Relaxed structures: Co(0001) on In2O3(01−12) (corundum structure)

The metal film is strained to fit the substrate, and the learned potential PET-MAD placed it. DFT then relaxed the substrate's upper half and the film's two nearest planes, with the rest of the film rigid.

The substrate's slab alone (48 In and 72 O atoms), relaxed in r2SCAN+rVV10:
120
Lattice="10.9946 0 0 0 11.5565 0 0 0 29.0847" pbc="T T F"
O 0.818 1.825 5.5
O 6.315 1.825 5.5
O 1.927 4.714 5.5
O 7.425 4.714 5.5
O 0.818 7.603 5.5
O 6.315 7.603 5.5
O 1.927 10.492 5.5
O 7.425 10.492 5.5
In 2.625 0.891 5.866
In 8.123 0.891 5.866
In 0.12 3.78 5.866
In 5.617 3.78 5.866
In 2.625 6.669 5.866
In 8.123 6.669 5.866
In 0.12 9.558 5.866
In 5.617 9.558 5.866
O 3.861 2.499 6.536
O 9.359 2.499 6.536
O 4.381 5.388 6.536
O 9.879 5.388 6.536
O 3.861 8.277 6.536
O 9.359 8.277 6.536
O 4.381 11.166 6.536
O 9.879 11.166 6.536
In 5.479 1.202 7.461
In 10.976 1.202 7.461
In 2.764 4.092 7.462
In 8.262 4.092 7.462
In 5.479 6.981 7.461
In 10.976 6.981 7.461
In 2.764 9.87 7.462
In 8.262 9.87 7.462
O 1.924 0.398 7.88
O 7.422 0.398 7.88
O 0.821 3.287 7.88
O 6.318 3.287 7.88
O 1.924 6.177 7.88
O 7.422 6.177 7.88
O 0.821 9.066 7.88
O 6.318 9.066 7.88
O 4.673 1.434 9.427
O 10.171 1.434 9.427
O 3.571 4.324 9.427
O 9.068 4.324 9.427
O 4.673 7.213 9.427
O 10.171 7.213 9.427
O 3.571 10.102 9.427
O 9.068 10.102 9.427
In 2.747 0.615 9.801
In 8.244 0.615 9.801
In 0 3.504 9.801
In 5.497 3.504 9.801
In 2.747 6.393 9.801
In 8.244 6.393 9.801
In 0 9.283 9.801
In 5.497 9.283 9.801
O 1.629 2.204 10.639
O 7.126 2.204 10.639
O 1.12 5.093 10.639
O 6.617 5.093 10.639
O 1.629 7.982 10.639
O 7.126 7.982 10.639
O 1.12 10.871 10.639
O 6.617 10.871 10.639
In -0.001 0.904 11.472
In 5.496 0.904 11.472
In 2.748 3.793 11.472
In 8.245 3.793 11.472
In -0.001 6.682 11.472
In 5.496 6.682 11.472
In 2.748 9.571 11.472
In 8.245 9.571 11.472
O 3.57 0.084 11.845
O 9.068 0.084 11.845
O 4.673 2.974 11.845
O 10.171 2.974 11.845
O 3.57 5.863 11.845
O 9.068 5.863 11.845
O 4.673 8.752 11.845
O 10.171 8.752 11.845
O 0.82 1.12 13.392
O 6.317 1.12 13.392
O 1.925 4.009 13.392
O 7.422 4.009 13.392
O 0.82 6.898 13.392
O 6.317 6.898 13.392
O 1.925 9.787 13.392
O 7.422 9.787 13.392
In 2.763 0.316 13.81
In 8.261 0.316 13.81
In 5.479 3.205 13.81
In 10.976 3.205 13.81
In 2.763 6.094 13.81
In 8.261 6.094 13.81
In 5.479 8.983 13.81
In 10.976 8.983 13.81
O 3.861 1.908 14.735
O 9.358 1.908 14.735
O 4.38 4.797 14.736
O 9.878 4.797 14.736
O 3.861 7.686 14.735
O 9.358 7.686 14.735
O 4.38 10.575 14.736
O 9.878 10.575 14.736
In 0.119 0.627 15.405
In 5.616 0.627 15.405
In 2.625 3.516 15.405
In 8.122 3.516 15.405
In 0.119 6.405 15.405
In 5.616 6.405 15.405
In 2.625 9.294 15.405
In 8.122 9.294 15.405
O 0.817 2.584 15.771
O 6.314 2.584 15.771
O 1.927 5.473 15.771
O 7.424 5.473 15.771
O 0.817 8.362 15.771
O 6.314 8.362 15.771
O 1.927 11.251 15.771
O 7.424 11.251 15.771

The strained film alone (92 Co atoms), relaxed in r2SCAN+rVV10:
92
Lattice="10.9946 0 0 0 11.5565 0 0 0 29.0847" pbc="T T F"
Co 7.103 0.224 18.15
Co 0.411 0.727 18.15
Co 4.713 1.229 18.15
Co 9.015 1.732 18.15
Co 2.323 2.234 18.15
Co 6.625 2.737 18.15
Co 10.927 3.239 18.15
Co 4.235 3.742 18.15
Co 8.537 4.244 18.15
Co 1.845 4.746 18.15
Co 6.147 5.249 18.15
Co 10.449 5.751 18.15
Co 3.757 6.254 18.15
Co 8.059 6.756 18.15
Co 1.367 7.259 18.15
Co 5.669 7.761 18.15
Co 9.971 8.264 18.15
Co 3.279 8.766 18.15
Co 7.581 9.268 18.15
Co 0.889 9.771 18.15
Co 5.191 10.273 18.15
Co 9.493 10.776 18.15
Co 2.801 11.278 18.15
Co 5.644 0.137 20.043
Co 9.946 0.639 20.043
Co 3.254 1.142 20.043
Co 7.556 1.644 20.043
Co 0.864 2.147 20.043
Co 5.166 2.649 20.043
Co 9.468 3.152 20.043
Co 2.776 3.654 20.043
Co 7.078 4.157 20.043
Co 0.386 4.659 20.043
Co 4.688 5.162 20.043
Co 8.99 5.664 20.043
Co 2.298 6.166 20.043
Co 6.6 6.669 20.043
Co 10.902 7.171 20.043
Co 4.21 7.674 20.043
Co 8.512 8.176 20.043
Co 1.82 8.679 20.043
Co 6.122 9.181 20.043
Co 10.424 9.684 20.043
Co 3.732 10.186 20.043
Co 8.034 10.689 20.043
Co 1.342 11.191 20.043
Co 7.119 0.195 22.052
Co 0.427 0.698 22.052
Co 4.729 1.2 22.052
Co 9.031 1.703 22.052
Co 2.339 2.205 22.052
Co 6.641 2.708 22.052
Co 10.944 3.21 22.052
Co 4.251 3.712 22.052
Co 8.553 4.215 22.052
Co 1.861 4.717 22.052
Co 6.163 5.22 22.052
Co 10.466 5.722 22.052
Co 3.773 6.225 22.052
Co 8.075 6.727 22.052
Co 1.383 7.23 22.052
Co 5.685 7.732 22.052
Co 9.988 8.235 22.052
Co 3.295 8.737 22.052
Co 7.597 9.239 22.052
Co 0.905 9.742 22.052
Co 5.207 10.244 22.052
Co 9.509 10.747 22.052
Co 2.817 11.249 22.052
Co 5.685 0.028 24.055
Co 9.988 0.53 24.055
Co 3.295 1.033 24.055
Co 7.597 1.535 24.055
Co 0.905 2.038 24.055
Co 5.207 2.54 24.055
Co 9.51 3.042 24.055
Co 2.817 3.545 24.055
Co 7.119 4.047 24.055
Co 0.427 4.55 24.055
Co 4.729 5.052 24.055
Co 9.031 5.555 24.055
Co 2.339 6.057 24.055
Co 6.641 6.56 24.055
Co 10.944 7.062 24.055
Co 4.251 7.565 24.055
Co 8.553 8.067 24.055
Co 1.861 8.569 24.055
Co 6.163 9.072 24.055
Co 10.466 9.574 24.055
Co 3.773 10.077 24.055
Co 8.075 10.579 24.055
Co 1.383 11.082 24.055
